Relaxed crystal structures

AuGe (Cmcm), relaxed in r2SCAN:
{"group": "Cmcm", "cell": {"a": 3.808, "b": 11.191, "c": 3.925}, "sites": [["Au", "4c", 0, 0.7922, 0.25], ["Ge", "4c", 0, 0.4341, 0.25]]}

NiGe (Cmcm), relaxed in r2SCAN:
{"group": "Cmcm", "cell": {"a": 2.991, "b": 9.136, "c": 3.806}, "sites": [["Ni", "4c", 0, 0.0876, 0.25], ["Ge", "4c", 0, 0.3567, 0.25]]}

LiGe (Cmcm), relaxed in r2SCAN:
{"group": "Cmcm", "cell": {"a": 3.411, "b": 10.093, "c": 3.955}, "sites": [["Li", "4c", 0, 0.156, 0.25], ["Ge", "4c", 0, 0.4227, 0.25]]}

LiGe (Cmcm), relaxed in PBEsol:
{"group": "Cmcm", "cell": {"a": 3.314, "b": 10.047, "c": 3.977}, "sites": [["Li", "4c", 0, 0.1572, 0.25], ["Ge", "4c", 0, 0.4217, 0.25]]}

LiGe (Cmcm), relaxed in r2SCAN:
{"group": "Cmcm", "cell": {"a": 4.041, "b": 9.454, "c": 3.825}, "sites": [["Li", "4c", 0, 0.1369, 0.25], ["Ge", "4c", 0, 0.4199, 0.25]]}

GaGe (Cmcm), relaxed in r2SCAN:
{"group": "Cmcm", "cell": {"a": 4.125, "b": 10.462, "c": 3.893}, "sites": [["Ga", "4c", 0, 0.7745, 0.25], ["Ge", "4c", 0, 0.416, 0.25]]}

MgGe (Cmcm), relaxed in r2SCAN:
{"group": "Cmcm", "cell": {"a": 4.854, "b": 8.271, "c": 4.531}, "sites": [["Mg", "4c", 0, 0.7779, 0.25], ["Ge", "4c", 0, 0.4218, 0.25]]}

GeAs (Cmcm), relaxed in r2SCAN:
{"group": "Cmcm", "cell": {"a": 3.736, "b": 12.274, "c": 3.742}, "sites": [["Ge", "4c", 0, 0.1639, 0.25], ["As", "4c", 0, 0.3702, 0.25]]}

GeTe (Cmcm), relaxed in r2SCAN:
{"group": "Cmcm", "cell": {"a": 4.242, "b": 12.692, "c": 4.283}, "sites": [["Ge", "4c", 0, 0.1532, 0.25], ["Te", "4c", 0, 0.3657, 0.25]]}

CuGe (Cmcm), relaxed in r2SCAN:
{"group": "Cmcm", "cell": {"a": 3.807, "b": 8.179, "c": 3.947}, "sites": [["Cu", "4c", 0, 0.0921, 0.25], ["Ge", "4c", 0, 0.3872, 0.25]]}
